Relaxed surfaces of La6Pd16In7 (Fm-3m)

Miller indices refer to the conventional cell with roughly a = 13.2 Å. A slab's termination, or an adsorbate's site, needn't be the most stable one. Unless it was free, the lattice is the bulk crystal's, which may come from another functional.

A (110) slab (21 In, 18 La and 48 Pd atoms, net moment 1.9 μB), relaxed in r2SCAN with the first 29 atoms held:
87
Lattice="9.4428 0 0 0 13.3541 0 0 0 28.262" pbc="T T F"
Pd 4.721 4.429 12.541
Pd 4.721 8.925 12.541
La 2.078 0 13.078
La 7.364 0 13.078
Pd 0 5.035 13.321
Pd 0 8.319 13.321
Pd 4.721 1.642 13.399
In 2.361 3.339 13.36
In 7.082 3.339 13.36
In 2.361 10.016 13.36
In 7.082 10.016 13.36
Pd 4.721 11.712 13.399
La 2.643 6.677 13.642
La 6.8 6.677 13.642
Pd 0 2.248 14.178
Pd 0 11.106 14.178
In 0 0 15.721
In 4.721 0 15.721
Pd 2.4 1.642 15.721
Pd 7.043 1.642 15.721
La 4.721 3.738 15.721
Pd 1.542 4.429 15.721
Pd 7.901 4.429 15.721
In 0 6.677 15.721
Pd 1.542 8.925 15.721
Pd 7.901 8.925 15.721
La 4.721 9.616 15.721
Pd 2.4 11.712 15.721
Pd 7.043 11.712 15.721
Pd 0 2.131 8.182
Pd 0 11.223 8.182
La 2.447 6.677 8.497
La 6.996 6.677 8.497
In 2.444 3.33 8.561
In 6.999 3.33 8.561
In 2.444 10.024 8.561
In 6.999 10.024 8.561
La 2.159 0 8.659
La 7.284 0 8.659
Pd 4.721 1.718 8.797
Pd 4.721 11.636 8.797
Pd 0 4.844 8.947
Pd 0 8.51 8.947
Pd 4.721 4.536 9.334
Pd 4.721 8.818 9.334
In 4.721 0 10.977
Pd 3.136 2.237 11.028
Pd 6.307 2.237 11.028
La 0 2.76 10.988
Pd 2.319 5.023 10.985
Pd 7.124 5.023 10.985
In 4.721 6.677 10.97
Pd 2.319 8.331 10.985
Pd 7.124 8.331 10.985
La 0 10.594 10.988
Pd 3.136 11.118 11.028
Pd 6.307 11.118 11.028
In 0 6.677 11.07
Pd 0 2.114 17.433
Pd 0 11.24 17.433
La 2.701 6.677 17.749
La 6.742 6.677 17.749
Pd 4.721 1.652 17.947
Pd 4.721 11.702 17.947
In 2.319 3.33 18.059
In 7.124 3.33 18.059
Pd 0 4.959 18.07
Pd 0 8.395 18.07
In 2.319 10.024 18.059
In 7.124 10.024 18.059
La 2.176 0 18.513
La 7.267 0 18.513
Pd 4.721 4.374 18.935
Pd 4.721 8.981 18.935
Pd 2.291 5.158 20.175
Pd 7.151 5.158 20.175
Pd 2.291 8.196 20.175
Pd 7.151 8.196 20.175
Pd 3.235 2.251 20.298
Pd 6.207 2.251 20.298
In 0 6.677 20.277
Pd 3.235 11.104 20.298
Pd 6.207 11.104 20.298
La 0 3.216 20.524
In 4.721 6.677 20.548
La 0 10.138 20.524
In 4.721 0 20.833

A (110) slab (21 In, 18 La and 48 Pd atoms, net moment 1.8 μB), relaxed in r2SCAN with the first 33 atoms held:
87
Lattice="9.4428 0 0 0 13.3541 0 0 0 29.8042" pbc="T T F"
Pd 4.721 4.429 12.541
Pd 4.721 8.925 12.541
La 2.078 0 13.078
La 7.364 0 13.078
Pd 0 5.035 13.321
Pd 0 8.319 13.321
Pd 4.721 1.642 13.399
In 2.361 3.339 13.36
In 7.082 3.339 13.36
In 2.361 10.016 13.36
In 7.082 10.016 13.36
Pd 4.721 11.712 13.399
La 2.643 6.677 13.642
La 6.8 6.677 13.642
Pd 0 2.248 14.178
Pd 0 11.106 14.178
In 0 0 15.721
In 4.721 0 15.721
Pd 2.4 1.642 15.721
Pd 7.043 1.642 15.721
La 4.721 3.738 15.721
Pd 1.542 4.429 15.721
Pd 7.901 4.429 15.721
In 0 6.677 15.721
Pd 1.542 8.925 15.721
Pd 7.901 8.925 15.721
La 4.721 9.616 15.721
Pd 2.4 11.712 15.721
Pd 7.043 11.712 15.721
Pd 0 2.248 17.263
Pd 0 11.106 17.263
La 2.643 6.677 17.799
La 6.8 6.677 17.799
Pd 0 11.312 8.234
La 2.457 6.654 8.484
La 6.985 6.654 8.484
In 2.41 9.986 8.547
In 7.033 9.986 8.547
In 2.396 3.342 8.612
In 7.047 3.342 8.612
La 2.315 13.3 8.692
La 7.128 13.3 8.692
Pd 4.721 1.792 8.829
Pd 4.721 11.553 8.812
Pd 0 8.512 8.944
Pd 0 4.761 8.992
Pd 4.721 4.557 9.334
Pd 4.721 8.773 9.285
Pd 3.075 2.181 11.024
Pd 6.368 2.181 11.024
La 0 2.807 11.019
Pd 2.311 5.027 10.996
Pd 7.132 5.027 10.996
In 4.721 6.682 10.976
Pd 2.322 8.328 10.974
Pd 7.121 8.328 10.974
La 0 10.596 10.984
Pd 3.121 11.115 11.018
Pd 6.322 11.115 11.018
In 4.721 13.344 11.014
In 0 6.68 11.065
Pd 4.721 1.645 17.953
Pd 4.721 11.721 17.983
In 2.329 3.328 18.059
In 7.114 3.328 18.059
Pd 0 4.984 18.082
Pd 0 8.358 18.094
In 2.321 10.01 18.062
In 7.122 10.01 18.062
La 2.171 13.352 18.458
La 7.272 13.352 18.458
Pd 4.721 8.883 18.823
Pd 4.721 4.338 18.982
Pd 2.265 5.111 20.2
Pd 7.178 5.111 20.2
Pd 3.2 2.176 20.282
Pd 6.243 2.176 20.282
In 0 6.676 20.323
Pd 2.305 8.259 20.286
Pd 7.138 8.259 20.286
Pd 3.255 11.001 20.322
Pd 6.188 11.001 20.322
La 0 3.196 20.527
La 0 10.091 20.571
In 4.721 6.507 20.663
In 4.721 13.281 20.766
Pd 4.721 8.962 21.542

A (111) slab (14 In, 12 La and 32 Pd atoms, net moment 1 μB), relaxed in r2SCAN with the first 20 atoms held:
58
Lattice="9.4428 0 0 -4.7214 8.1777 0 0 0 30.0487" pbc="T T F"
Pd -2.322 4.111 12.623
Pd 2.322 4.111 12.623
Pd 0 8.133 12.623
La 0 2.4 13.833
La -2.643 6.978 13.833
La 2.643 6.978 13.833
Pd 3.179 1.836 14.232
Pd 6.264 1.836 14.232
Pd 4.721 4.507 14.232
Pd 0 5.452 14.519
In 4.721 0 15.53
In -2.361 4.089 15.53
In 2.361 4.089 15.53
Pd 4.721 2.726 16.541
Pd 0 3.671 16.828
Pd -1.542 6.342 16.828
Pd 1.542 6.342 16.828
La 2.078 1.2 17.227
La 7.364 1.2 17.227
La 4.721 5.778 17.227
In 0 2.641 7.855
In -2.434 6.857 7.855
In 2.434 6.857 7.855
Pd 0 5.452 8.776
Pd 1.571 0.907 9.163
Pd 7.872 0.907 9.163
Pd 4.721 6.363 9.163
La 4.721 0.253 9.491
La 2.58 3.962 9.491
La 6.863 3.962 9.491
Pd 0 2.806 10.799
Pd -2.291 6.775 10.799
Pd 2.291 6.775 10.799
Pd 0 0 11.537
Pd 4.721 2.726 11.531
In 2.369 1.368 11.686
In 7.074 1.368 11.686
In 4.721 5.442 11.686
In 0 5.452 11.665
Pd 4.721 0.016 18.497
Pd 2.374 4.081 18.497
Pd 7.068 4.081 18.497
In 4.721 2.726 19.245
Pd 0 0 19.397
In 0 2.781 19.387
In -2.313 6.787 19.387
In 2.313 6.787 19.387
Pd 0 5.452 19.742
Pd 2.411 1.392 20.316
Pd 7.032 1.392 20.316
Pd 4.721 5.394 20.316
La -2.235 4.162 21.612
La 2.235 4.162 21.612
La 0 8.032 21.612
Pd 0 1.662 21.754
Pd -3.282 7.347 21.754
Pd 3.282 7.347 21.754
Pd 4.721 2.726 21.915

A (311) slab (21 In, 18 La and 48 Pd atoms, net moment 1.8 μB), relaxed in r2SCAN with the first 33 atoms held:
87
Lattice="9.4428 0 0 -4.7214 15.6591 0 0 0 27.2574" pbc="T T F"
Pd 0 9.988 11.385
In 0 7.118 11.846
In -2.361 14.947 11.846
In 2.361 14.947 11.846
Pd 0 4.247 12.308
Pd -2.322 12.089 12.375
Pd 2.322 12.089 12.375
Pd 4.721 3.283 12.524
Pd 4.721 13.742 12.484
La -2.643 8.998 12.733
La 2.643 8.998 12.733
La 0 1.253 13.214
Pd 0 14.189 13.365
Pd 3.179 0.959 13.839
Pd 6.264 0.959 13.839
In 2.361 3.559 13.86
In 7.082 3.559 13.86
Pd -1.542 6.159 13.88
Pd 1.542 6.159 13.88
In 0 11.388 13.86
In 4.721 11.388 13.86
Pd 0 8.588 14.355
La 4.721 5.864 14.505
La -2.643 13.779 14.987
La 2.643 13.779 14.987
Pd 0 3.834 15.195
Pd 4.721 9.035 15.236
Pd -2.322 10.688 15.345
Pd 2.322 10.688 15.345
Pd 4.721 2.871 15.411
In 4.721 0 15.873
In -2.361 7.83 15.873
In 2.361 7.83 15.873
In 4.721 13.915 7.7
In 2.138 6.222 7.896
In 7.305 6.222 7.896
Pd 4.721 5.323 8.574
Pd 4.721 11.355 8.556
La 2.336 0.502 8.719
La 7.106 0.502 8.719
Pd 0 10.273 8.725
Pd 2.308 3.627 8.781
Pd 7.135 3.627 8.781
La 4.721 8.325 9.045
Pd 0 5.553 9.481
In 4.721 2.757 9.717
In -2.41 10.712 9.747
In 2.41 10.712 9.747
Pd -1.554 8.087 9.791
Pd 1.554 8.087 9.791
Pd -3.157 13.329 9.848
Pd 3.157 13.329 9.848
In 0 2.823 9.992
Pd 0 0.028 10.365
La 0 12.936 10.355
Pd 4.721 0.311 10.852
La 2.732 5.296 11.035
La 6.711 5.296 11.035
Pd 4.721 10.854 11.241
Pd 2.372 2.075 11.314
Pd 7.071 2.075 11.314
Pd 0 12.875 16.157
Pd 2.372 5.061 16.411
Pd 7.071 5.061 16.411
Pd 4.721 11.859 16.497
La 2.048 1.84 16.846
La 7.395 1.84 16.846
Pd 0 6.887 16.892
Pd 4.721 7.012 17.298
La 0 9.886 17.27
In 4.721 4.242 17.817
Pd 3.293 9.405 17.841
Pd 6.15 9.405 17.841
Pd -1.697 14.643 17.784
Pd 1.697 14.643 17.784
In 0 4.429 17.926
In -2.46 12.011 18.032
In 2.46 12.011 18.032
Pd 4.721 1.473 18.119
La 4.721 14.481 18.569
Pd 0 12.54 18.802
Pd 0 1.853 18.959
Pd 2.34 3.711 19.023
Pd 7.103 3.711 19.023
La 2.401 6.714 18.959
La 7.042 6.714 18.959
Pd 4.721 11.373 19.242

A (100) slab (14 In, 12 La and 32 Pd atoms, net moment 1.5 μB), relaxed in r2SCAN with the first 24 atoms held:
58
Lattice="9.4428 0 0 0 9.4428 0 0 0 27.3523" pbc="T T F"
In 2.361 2.361 11.159
In 7.082 2.361 11.159
In 2.361 7.082 11.159
In 7.082 7.082 11.159
La 4.721 4.721 11.558
Pd 4.721 1.542 12.249
Pd 1.542 4.721 12.249
Pd 7.901 4.721 12.249
Pd 4.721 7.901 12.249
Pd 2.322 0 12.855
Pd 7.121 0 12.855
Pd 0 2.322 12.855
Pd 0 7.121 12.855
In 0 0 14.497
In 4.721 0 14.497
La 2.643 2.643 14.497
La 6.8 2.643 14.497
In 0 4.721 14.497
La 2.643 6.8 14.497
La 6.8 6.8 14.497
Pd 2.322 0 16.139
Pd 7.121 0 16.139
Pd 0 2.322 16.139
Pd 0 7.121 16.139
In 4.721 0 7.807
La 2.247 2.247 7.818
La 7.196 2.247 7.818
In 0 4.721 7.807
La 2.247 7.196 7.818
La 7.196 7.196 7.818
In 4.721 4.721 8.008
Pd 4.721 2.334 9.503
Pd 2.334 4.721 9.503
Pd 7.109 4.721 9.503
Pd 4.721 7.109 9.503
Pd 3.07 0 9.971
Pd 6.373 0 9.971
Pd 0 3.07 9.971
Pd 0 6.373 9.971
La 0 0 10.6
Pd 4.721 1.559 16.692
Pd 1.559 4.721 16.692
Pd 7.884 4.721 16.692
Pd 4.721 7.884 16.692
La 4.721 4.721 17.258
In 2.35 2.35 17.972
In 7.093 2.35 17.972
In 2.35 7.093 17.972
In 7.093 7.093 17.972
La 0 0 18.295
Pd 3.351 0 18.724
Pd 6.092 0 18.724
Pd 0 3.351 18.724
Pd 0 6.092 18.724
Pd 4.721 2.602 19.271
Pd 2.602 4.721 19.271
Pd 6.841 4.721 19.271
Pd 4.721 6.841 19.271
